Relaxed structures from a DFT study of 1,2,4-triazole adsorbed on amorphous SiO2 with 2.1 OSiMe3 and 2.1 OH per nm²

They can include metastable forms and reference structures, such as a clean host or a free molecule. Learned potentials proposed many of the starting structures, and made any amorphous part.

A slab (C11H39N3O60Si32), relaxed in r2SCAN+rVV10 with the first 34 atoms held:
145
Lattice="12.0481 0 0 -0.1842 12.0409 0 0 0 35" pbc="T T F"
H 6.495 8.504 5
H 1.397 2.37 5.221
H 5.891 4.253 5.189
H 11.44 11.547 5.236
O 0.269 11.591 5.618
O 0.771 2.226 5.933
O 8.161 3.645 6.092
H 10.633 4.226 6.212
Si 6.606 3.958 6.436
Si 6.571 8.685 6.449
Si 0.771 0.764 6.654
O 7.192 10.182 6.744
H 2.94 4.14 6.884
Si 9.444 3.98 7.027
O 5.941 2.668 7.147
O 7.549 7.546 7.092
O 5.076 8.57 7.086
O 2.237 0.405 7.21
O 6.488 5.182 7.481
O 9.145 0.083 7.704
O 11.695 0.874 7.784
O 9.067 5.368 7.81
O 3.884 10.753 7.875
O 9.703 2.679 7.951
Si 7.654 6.183 7.968
Si 7.948 10.878 8
Si 3.326 0.06 8.346
Si 10.2 1.178 8.301
Si 4.285 9.267 8.312
O 8.806 9.659 8.647
O 2.967 8.441 8.835
O 6.863 11.426 9.101
O 5.329 9.28 9.562
O 2.308 11.819 9.685
Si 3.012 4.3 8.332
O 3.022 5.896 8.468
O 4.473 1.162 8.661
Si 5.364 2.516 8.666
O 4.378 3.743 8.988
O 1.799 3.616 9.165
O 7.307 6.465 9.515
Si 2.854 7.024 9.58
O 6.531 2.628 9.798
O 10.349 1.095 9.902
Si 9.178 9.468 10.218
O 1.414 6.796 10.289
O 10.667 10 10.456
O 11.73 3.272 10.565
O 4.13 7.041 10.594
Si 1.294 3.325 10.68
Si 7.101 11.507 10.699
O 9.048 3.17 10.767
O 8.998 7.964 10.752
Si 10.455 2.354 10.933
Si 4.984 8.396 10.923
O 7.962 0.872 11.033
Si 7.61 2.448 10.999
Si 7.67 7.049 10.972
Si 1.994 0.304 11.124
O 8.149 10.354 11.112
O 1.971 1.935 11.218
O 0.3 11.845 11.31
O 6.415 7.946 11.528
O 1.677 4.584 11.664
Si 1.153 6.13 11.75
Si 11.435 10.601 11.739
O 5.838 11.372 11.707
O 4.017 9.267 11.886
O 7.992 5.887 12.018
O 0.33 9.383 12.233
O 11.681 6.184 12.317
O 2.718 11.615 12.257
O 10.754 1.788 12.41
O 7.098 2.782 12.499
O 1.925 7.173 12.751
O 10.364 11.188 12.824
Si 3.353 10.291 12.95
Si 1.139 8.497 13.32
H 7.856 10.237 13.342
Si 5.904 11.373 13.351
Si 10.292 0.649 13.453
O 9.306 4.235 13.527
Si 8.529 5.67 13.538
O 8.73 0.933 13.749
Si 7.417 1.894 13.843
O 6.196 0.817 13.934
Si 11.241 6.568 13.862
O 9.651 6.829 13.879
O 2.28 9.496 13.885
O 7.059 10.35 13.874
O 4.524 10.779 13.943
H 9.93 4.106 14.249
O 0.002 7.924 14.325
H 1.945 3.379 14.642
O 7.32 5.721 14.578
O 11.145 0.752 14.806
O 11.637 5.372 14.859
H 6.295 9.165 15.105
O 7.442 2.753 15.18
H 7.111 6.449 15.213
H 0.531 2.585 15.335
H 2.617 6.282 15.27
H 4.393 3.183 15.404
H 10.204 9.776 15.364
C 1.34 3.287 15.549
H 5.121 4.78 15.602
H 1.071 10.744 15.758
N 5.862 8.694 15.898
H 8.854 10.784 15.905
C 4.951 3.822 16.094
Si 0.675 4.944 16.054
C 9.88 10.481 16.133
C 2.027 6.213 16.188
Si 11.014 11.954 16.246
H 1.974 2.854 16.326
H 1.636 7.205 16.421
N 6.36 7.525 16.352
H 1.579 0.265 16.511
H 4.297 9.997 16.512
C 0.729 11.44 16.527
Si 6.556 3.01 16.555
H 5.598 0.738 16.693
C 4.854 9.09 16.686
H 4.319 3.987 16.971
H 2.716 5.944 16.993
H 9.858 9.941 17.084
H 7.866 5.009 17.194
C 6.225 1.351 17.345
H 9.647 1.511 17.292
C 5.598 7.275 17.407
H 7.152 0.802 17.534
H 10.862 4.228 17.521
H 0.843 10.945 17.495
C 10.618 1.09 17.565
C 11.741 4.867 17.633
H 11.319 1.917 17.692
C 7.597 4.068 17.678
N 4.658 8.213 17.658
H 11.389 5.863 17.915
H 8.52 3.553 17.953
H 5.733 6.386 18.002
H 5.707 1.461 18.301
H 10.509 0.592 18.531
H 0.288 4.478 18.462
H 7.068 4.297 18.607

A slab (C11H39N3O60Si32), relaxed in r2SCAN+rVV10 with the first 34 atoms held:
145
Lattice="12.0481 0 0 -0.1842 12.0409 0 0 0 35" pbc="T T F"
H 6.495 8.504 5
H 1.397 2.37 5.221
H 5.891 4.253 5.189
H 11.44 11.547 5.236
O 0.269 11.591 5.618
O 0.771 2.226 5.933
O 8.161 3.645 6.092
H 10.633 4.226 6.212
Si 6.606 3.958 6.436
Si 6.571 8.685 6.449
Si 0.771 0.764 6.654
O 7.192 10.182 6.744
H 2.94 4.14 6.884
Si 9.444 3.98 7.027
O 5.941 2.668 7.147
O 7.549 7.546 7.092
O 5.076 8.57 7.086
O 2.237 0.405 7.21
O 6.488 5.182 7.481
O 9.145 0.083 7.704
O 11.695 0.874 7.784
O 9.067 5.368 7.81
O 3.884 10.753 7.875
O 9.703 2.679 7.951
Si 7.654 6.183 7.968
Si 7.948 10.878 8
Si 3.326 0.06 8.346
Si 10.2 1.178 8.301
Si 4.285 9.267 8.312
O 8.806 9.659 8.647
O 2.967 8.441 8.835
O 6.863 11.426 9.101
O 5.329 9.28 9.562
O 2.308 11.819 9.685
Si 3.015 4.293 8.329
O 3.017 5.89 8.453
O 4.474 1.164 8.664
Si 5.369 2.516 8.67
O 4.383 3.745 8.99
O 1.804 3.594 9.155
O 7.34 6.414 9.544
Si 2.85 7.017 9.565
O 6.537 2.642 9.808
O 10.334 1.076 9.904
Si 9.204 9.468 10.208
O 1.403 6.781 10.262
O 10.707 9.971 10.437
O 11.74 3.238 10.566
O 4.127 7.026 10.577
Si 1.306 3.304 10.671
O 9.011 7.96 10.727
Si 7.105 11.471 10.713
O 9.066 3.158 10.793
Si 10.467 2.323 10.94
Si 4.958 8.398 10.905
Si 7.616 2.444 11.006
Si 7.663 7.087 10.977
Si 1.998 0.29 11.129
O 7.915 0.863 11.069
O 8.198 10.365 11.088
O 1.98 1.921 11.224
O 0.309 11.822 11.313
O 6.4 7.994 11.477
O 1.692 4.569 11.642
Si 1.155 6.111 11.722
Si 11.44 10.576 11.738
O 5.861 11.266 11.733
O 3.96 9.248 11.851
O 7.941 6.081 12.206
O 11.682 6.148 12.293
O 0.312 9.355 12.269
O 2.717 11.608 12.27
O 10.747 1.777 12.428
O 7.163 2.814 12.526
O 1.938 7.149 12.716
O 10.366 11.174 12.801
Si 3.347 10.271 12.94
Si 1.146 8.453 13.322
Si 5.949 11.291 13.387
Si 10.297 0.611 13.459
O 8.758 0.96 13.8
Si 7.403 1.837 13.82
Si 8.15 6.494 13.782
O 6.181 0.787 13.883
Si 11.302 6.452 13.869
O 2.284 9.463 13.886
H 7.344 9.534 13.896
O 4.531 10.717 13.932
O 9.739 6.703 13.997
O 7.192 10.503 13.994
O 7.431 7.895 14.153
O 0.058 7.82 14.343
H 2.091 3.203 14.546
H 7.603 4.454 14.705
O 11.174 0.675 14.805
O 11.783 5.228 14.777
O 7.527 5.417 14.799
H 6.713 7.856 14.858
O 7.391 2.763 15.14
H 0.642 2.42 15.18
H 2.734 6.111 15.201
H 10.357 9.626 15.303
C 1.457 3.101 15.432
H 4.375 2.9 15.736
H 1.174 10.686 15.714
H 4.264 9.522 15.821
H 8.962 10.586 15.779
H 5.064 4.499 16.017
Si 0.795 4.752 15.957
C 2.156 6.015 16.124
N 5.624 7.888 16.121
C 9.986 10.323 16.058
H 2.058 2.644 16.221
Si 11.069 11.825 16.207
C 4.976 3.491 16.43
H 1.742 6.997 16.366
C 4.642 8.717 16.432
H 1.629 0.188 16.53
C 0.8 11.349 16.497
H 5.743 0.413 16.588
Si 6.647 2.714 16.642
H 2.85 5.733 16.92
H 9.947 9.785 17.01
H 7.437 0.394 17.082
C 6.494 0.937 17.183
C 5.715 7.075 17.206
H 9.682 1.3 17.339
H 8.08 4.606 17.303
H 6.431 6.273 17.277
H 4.433 3.559 17.376
H 10.976 4.03 17.404
C 11.864 4.652 17.539
H 0.889 10.826 17.454
C 10.667 0.896 17.58
N 4.183 8.401 17.648
H 11.347 1.738 17.724
C 7.732 3.694 17.792
H 11.525 5.646 17.843
H 8.613 3.128 18.104
H 6.194 0.885 18.233
N 4.853 7.348 18.166
H 3.428 8.823 18.163
H 0.402 4.234 18.361
H 10.587 0.36 18.529
H 7.186 3.976 18.696

A slab (C11H39N3O60Si32), relaxed in r2SCAN+rVV10 with the first 34 atoms held:
145
Lattice="12.0481 0 0 -0.1842 12.0409 0 0 0 35" pbc="T T F"
H 6.495 8.504 5
H 1.397 2.37 5.221
H 5.891 4.253 5.189
H 11.44 11.547 5.236
O 0.269 11.591 5.618
O 0.771 2.226 5.933
O 8.161 3.645 6.092
H 10.633 4.226 6.212
Si 6.606 3.958 6.436
Si 6.571 8.685 6.449
Si 0.771 0.764 6.654
O 7.192 10.182 6.744
H 2.94 4.14 6.884
Si 9.444 3.98 7.027
O 5.941 2.668 7.147
O 7.549 7.546 7.092
O 5.076 8.57 7.086
O 2.237 0.405 7.21
O 6.488 5.182 7.481
O 9.145 0.083 7.704
O 11.695 0.874 7.784
O 9.067 5.368 7.81
O 3.884 10.753 7.875
O 9.703 2.679 7.951
Si 7.654 6.183 7.968
Si 7.948 10.878 8
Si 3.326 0.06 8.346
Si 10.2 1.178 8.301
Si 4.285 9.267 8.312
O 8.806 9.659 8.647
O 2.967 8.441 8.835
O 6.863 11.426 9.101
O 5.329 9.28 9.562
O 2.308 11.819 9.685
Si 3.017 4.299 8.331
O 3.025 5.894 8.465
O 4.473 1.161 8.66
Si 5.365 2.512 8.665
O 4.383 3.742 8.991
O 1.801 3.605 9.15
O 7.308 6.458 9.518
Si 2.849 7.022 9.577
O 6.541 2.609 9.791
O 10.344 1.106 9.906
Si 9.192 9.473 10.214
O 1.404 6.782 10.279
O 10.666 10.032 10.475
O 11.736 3.281 10.56
O 4.129 7.036 10.589
Si 1.304 3.326 10.67
O 9.011 7.963 10.73
Si 7.103 11.484 10.703
O 9.04 3.168 10.798
Si 10.461 2.365 10.935
Si 4.974 8.396 10.92
Si 7.605 2.43 11.003
Si 7.672 7.071 10.961
Si 1.994 0.304 11.125
O 7.953 0.851 11.069
O 8.156 10.34 11.111
O 1.972 1.935 11.209
O 0.305 11.844 11.342
O 6.412 7.961 11.519
O 1.724 4.58 11.642
O 5.848 11.297 11.708
Si 1.176 6.118 11.751
Si 11.403 10.629 11.781
O 3.993 9.267 11.866
O 7.994 5.938 12.044
O 0.241 9.385 12.31
O 2.735 11.632 12.252
O 10.749 1.833 12.423
O 11.725 6.099 12.37
O 7.059 2.76 12.494
O 1.934 7.205 12.71
O 10.328 11.26 12.841
Si 3.344 10.292 12.937
Si 1.131 8.494 13.333
H 7.836 10.082 13.375
Si 5.922 11.269 13.351
Si 10.307 0.72 13.5
Si 8.431 5.913 13.614
Si 7.36 1.873 13.838
O 9.717 6.89 13.844
O 6.23 0.722 13.904
O 8.766 1.07 13.873
Si 11.283 6.516 13.904
O 2.262 9.517 13.865
O 7.05 10.246 13.909
O 4.516 10.751 13.938
H 4.303 2.636 13.98
O 8.916 4.415 13.985
H 4.664 4.362 14.091
H 6.314 6.459 14.38
O 0.069 7.858 14.369
O 7.273 6.477 14.575
C 4.413 3.473 14.674
H 8.428 4.01 14.718
O 11.204 0.8 14.825
N 4.678 7.109 14.83
O 11.66 5.346 14.928
H 3.435 3.635 15.136
H 5.916 8.723 15.113
O 7.146 2.775 15.163
H 2.954 5.97 15.202
H 10.605 9.694 15.262
N 5.073 8.253 15.43
C 3.543 6.837 15.455
H 1.36 11.025 15.665
H 9.154 10.562 15.781
Si 5.696 3.089 15.969
C 10.2 10.356 16.029
H 0.908 3.021 16.241
Si 11.169 11.935 16.217
H 4.935 0.75 16.267
N 3.191 7.734 16.404
C 4.176 8.617 16.352
H 1.675 0.516 16.538
H 9.757 3.445 16.471
C 0.934 11.619 16.476
Si 11.625 5.077 16.567
H 6.423 5.374 16.587
H 1.929 4.361 16.788
H 9.169 5.084 16.801
C 5.204 1.573 16.932
C 0.958 3.877 16.918
H 4.264 9.517 16.94
C 9.964 4.366 17.019
H 10.208 9.804 16.973
C 6.027 4.506 17.119
H 0.792 7.146 17.205
H 11.091 7.397 17.208
H 1.101 11.067 17.406
H 9.591 1.115 17.453
C 11.883 6.687 17.46
C 10.642 0.872 17.631
H 6.011 1.239 17.589
H 4.336 1.795 17.56
H 5.105 4.81 17.622
H 11.178 1.807 17.793
H 0.917 3.505 17.945
H 6.748 4.219 17.888
H 9.917 4.138 18.087
H 11.856 6.532 18.543
H 10.697 0.289 18.555

A slab (C11H39N3O60Si32), relaxed in r2SCAN+rVV10 with the first 34 atoms held:
145
Lattice="12.0481 0 0 -0.1842 12.0409 0 0 0 35" pbc="T T F"
H 6.495 8.504 5
H 1.397 2.37 5.221
H 5.891 4.253 5.189
H 11.44 11.547 5.236
O 0.269 11.591 5.618
O 0.771 2.226 5.933
O 8.161 3.645 6.092
H 10.633 4.226 6.212
Si 6.606 3.958 6.436
Si 6.571 8.685 6.449
Si 0.771 0.764 6.654
O 7.192 10.182 6.744
H 2.94 4.14 6.884
Si 9.444 3.98 7.027
O 5.941 2.668 7.147
O 7.549 7.546 7.092
O 5.076 8.57 7.086
O 2.237 0.405 7.21
O 6.488 5.182 7.481
O 9.145 0.083 7.704
O 11.695 0.874 7.784
O 9.067 5.368 7.81
O 3.884 10.753 7.875
O 9.703 2.679 7.951
Si 7.654 6.183 7.968
Si 7.948 10.878 8
Si 3.326 0.06 8.346
Si 10.2 1.178 8.301
Si 4.285 9.267 8.312
O 8.806 9.659 8.647
O 2.967 8.441 8.835
O 6.863 11.426 9.101
O 5.329 9.28 9.562
O 2.308 11.819 9.685
Si 3.018 4.298 8.331
O 3.03 5.894 8.462
O 4.473 1.16 8.66
Si 5.365 2.511 8.664
O 4.384 3.741 8.992
O 1.802 3.606 9.151
O 7.308 6.457 9.518
Si 2.851 7.021 9.575
O 6.542 2.607 9.788
O 10.343 1.105 9.906
Si 9.191 9.472 10.215
O 1.404 6.779 10.272
O 10.664 10.031 10.479
O 11.737 3.278 10.561
O 4.129 7.035 10.588
Si 1.306 3.325 10.671
O 9.011 7.962 10.729
Si 7.103 11.484 10.702
O 9.041 3.169 10.794
Si 10.46 2.364 10.936
Si 4.973 8.397 10.92
Si 7.606 2.43 11.001
Si 7.671 7.071 10.961
Si 1.992 0.303 11.125
O 7.952 0.851 11.071
O 8.154 10.339 11.111
O 1.973 1.934 11.21
O 0.301 11.846 11.341
O 6.412 7.961 11.518
O 1.722 4.581 11.642
Si 1.175 6.119 11.745
O 5.846 11.295 11.704
Si 11.398 10.633 11.786
O 3.991 9.266 11.865
O 7.992 5.939 12.046
O 0.234 9.393 12.323
O 2.728 11.627 12.253
O 10.742 1.837 12.427
O 11.722 6.104 12.358
O 7.059 2.766 12.489
O 1.932 7.208 12.702
O 10.318 11.268 12.839
Si 3.341 10.288 12.938
Si 1.129 8.493 13.335
Si 5.918 11.271 13.347
H 7.827 10.075 13.365
Si 10.297 0.725 13.505
Si 8.422 5.931 13.619
Si 7.349 1.879 13.836
H 4.343 2.744 13.809
O 9.721 6.892 13.84
O 6.222 0.726 13.894
O 8.758 1.083 13.883
Si 11.284 6.51 13.897
O 2.262 9.512 13.868
O 7.052 10.256 13.909
O 4.513 10.752 13.935
O 8.886 4.436 14.018
H 4.73 4.462 13.951
H 6.31 6.526 14.358
O 0.074 7.846 14.372
C 4.429 3.575 14.515
O 7.267 6.529 14.563
H 8.365 4.024 14.725
O 11.194 0.796 14.831
N 4.679 7.184 14.822
H 3.428 3.751 14.917
O 11.66 5.327 14.904
H 5.943 8.767 15.148
O 7.108 2.787 15.153
H 2.944 6.054 15.176
H 10.586 9.685 15.217
C 3.549 6.903 15.453
N 5.099 8.298 15.46
H 1.35 11.021 15.64
H 9.137 10.543 15.757
Si 5.626 3.151 15.88
C 10.184 10.333 15.997
H 4.76 0.842 16.137
H 0.89 2.934 16.108
Si 11.155 11.909 16.211
H 9.77 3.398 16.449
N 3.223 7.767 16.44
C 4.22 8.638 16.409
Si 11.661 5.005 16.533
H 6.395 5.411 16.541
C 0.918 11.585 16.469
H 1.658 0.48 16.568
H 1.958 4.24 16.648
C 5.026 1.656 16.814
C 0.983 3.772 16.804
H 9.21 5.037 16.819
H 10.196 9.765 16.931
C 10.001 4.306 17.009
C 5.952 4.553 17.049
H 4.33 9.512 17.031
H 0.873 7.042 17.207
H 11.176 7.309 17.263
H 4.137 1.913 17.396
H 1.079 11 17.379
H 9.577 1.075 17.461
H 5.785 1.292 17.511
H 5.021 4.883 17.519
C -0.082 6.581 17.47
C 10.626 0.824 17.639
H 11.166 1.753 17.819
H 0.974 3.375 17.823
H 6.633 4.238 17.844
H 9.975 4.06 18.074
H -0.082 6.391 18.547
H 10.674 0.224 18.552

A slab (C9H36O60Si32), relaxed in r2SCAN+rVV10 with the first 34 atoms held:
137
Lattice="12.0481 0 0 -0.1842 12.0409 0 0 0 31" pbc="T T F"
H 6.495 8.504 5
H 1.397 2.37 5.221
H 5.891 4.253 5.189
H 11.44 11.547 5.236
O 0.269 11.591 5.618
O 0.771 2.226 5.933
O 8.161 3.645 6.092
H 10.633 4.226 6.212
Si 6.606 3.958 6.436
Si 6.571 8.685 6.449
Si 0.771 0.764 6.654
O 7.192 10.182 6.744
H 2.94 4.14 6.884
Si 9.444 3.98 7.027
O 5.941 2.668 7.147
O 7.549 7.546 7.092
O 5.076 8.57 7.086
O 2.237 0.405 7.21
O 6.488 5.182 7.481
O 9.145 0.083 7.704
O 11.695 0.874 7.784
O 9.067 5.368 7.81
O 3.884 10.753 7.875
O 9.703 2.679 7.951
Si 7.654 6.183 7.968
Si 7.948 10.878 8
Si 3.326 0.06 8.346
Si 10.2 1.178 8.301
Si 4.285 9.267 8.312
O 8.806 9.659 8.647
O 2.967 8.441 8.835
O 6.863 11.426 9.101
O 5.329 9.28 9.562
O 2.308 11.819 9.685
Si 3.013 4.298 8.332
O 3.021 5.894 8.465
O 4.473 1.162 8.66
Si 5.366 2.514 8.668
O 4.379 3.742 8.989
O 1.799 3.613 9.165
O 7.3 6.467 9.513
Si 2.858 7.023 9.576
O 6.534 2.627 9.8
O 10.347 1.096 9.904
Si 9.187 9.47 10.214
O 1.419 6.794 10.29
O 10.678 9.998 10.45
O 11.729 3.27 10.57
O 4.137 7.036 10.587
Si 1.296 3.319 10.68
O 9 7.963 10.743
Si 7.097 11.493 10.705
O 9.044 3.164 10.791
Si 10.455 2.35 10.938
Si 4.976 8.4 10.921
O 7.953 0.862 11.043
Si 7.602 2.438 11.011
Si 7.663 7.065 10.96
Si 2.003 0.298 11.13
O 8.163 10.353 11.105
O 1.971 1.932 11.22
O 0.309 11.837 11.321
O 6.409 7.952 11.53
O 1.685 4.579 11.663
Si 1.165 6.126 11.748
Si 11.431 10.6 11.742
O 5.848 11.327 11.72
O 3.989 9.257 11.873
O 7.974 5.902 12.016
O 0.306 9.37 12.245
O 11.691 6.171 12.316
O 2.732 11.618 12.263
O 10.759 1.793 12.419
O 7.08 2.772 12.507
O 1.929 7.171 12.752
O 10.35 11.196 12.812
Si 3.363 10.289 12.956
Si 1.144 8.498 13.321
H 7.907 10.252 13.334
Si 5.937 11.308 13.375
Si 10.288 0.652 13.459
Si 8.51 5.731 13.535
O 9.191 4.267 13.661
O 8.736 0.964 13.773
O 9.66 6.863 13.835
O 6.201 0.772 13.928
Si 7.389 1.877 13.852
Si 11.245 6.572 13.851
O 2.273 9.503 13.882
O 7.115 10.32 13.878
O 4.543 10.733 13.946
H 9.902 4.193 14.309
O 0.022 7.905 14.336
O 7.297 5.917 14.596
H 6.86 6.772 14.608
H 1.874 3.389 14.656
O 11.15 0.729 14.809
O 11.578 5.361 14.855
O 7.363 2.745 15.187
H 4.32 3.18 15.181
H 0.472 2.556 15.324
H 10.308 9.72 15.312
H 5.044 4.777 15.405
H 2.516 6.284 15.412
C 1.265 3.269 15.556
H 8.883 10.647 15.795
C 4.827 3.829 15.9
H 1.103 10.823 15.854
Si 0.566 4.902 16.083
C 9.913 10.402 16.069
Si 10.968 11.924 16.247
H 1.903 2.833 16.328
C 1.895 6.185 16.306
Si 6.391 3.026 16.5
H 1.474 7.164 16.54
C 0.685 11.478 16.621
H 1.5 0.327 16.675
H 5.422 0.753 16.656
H 4.132 4.019 16.721
H 9.879 9.855 17.016
H 7.662 5.039 17.123
H 2.555 5.9 17.129
H 9.488 1.427 17.203
C 6.009 1.395 17.317
H 10.691 4.142 17.439
C 10.447 1.023 17.539
H 6.924 0.857 17.58
C 7.354 4.13 17.643
C 11.563 4.776 17.613
H 0.76 10.956 17.579
H 11.117 1.863 17.733
H 11.199 5.762 17.914
H 8.25 3.626 18.015
H 5.438 1.54 18.238
H 10.28 0.503 18.486
H 0.07 4.356 18.456
H 6.756 4.42 18.511
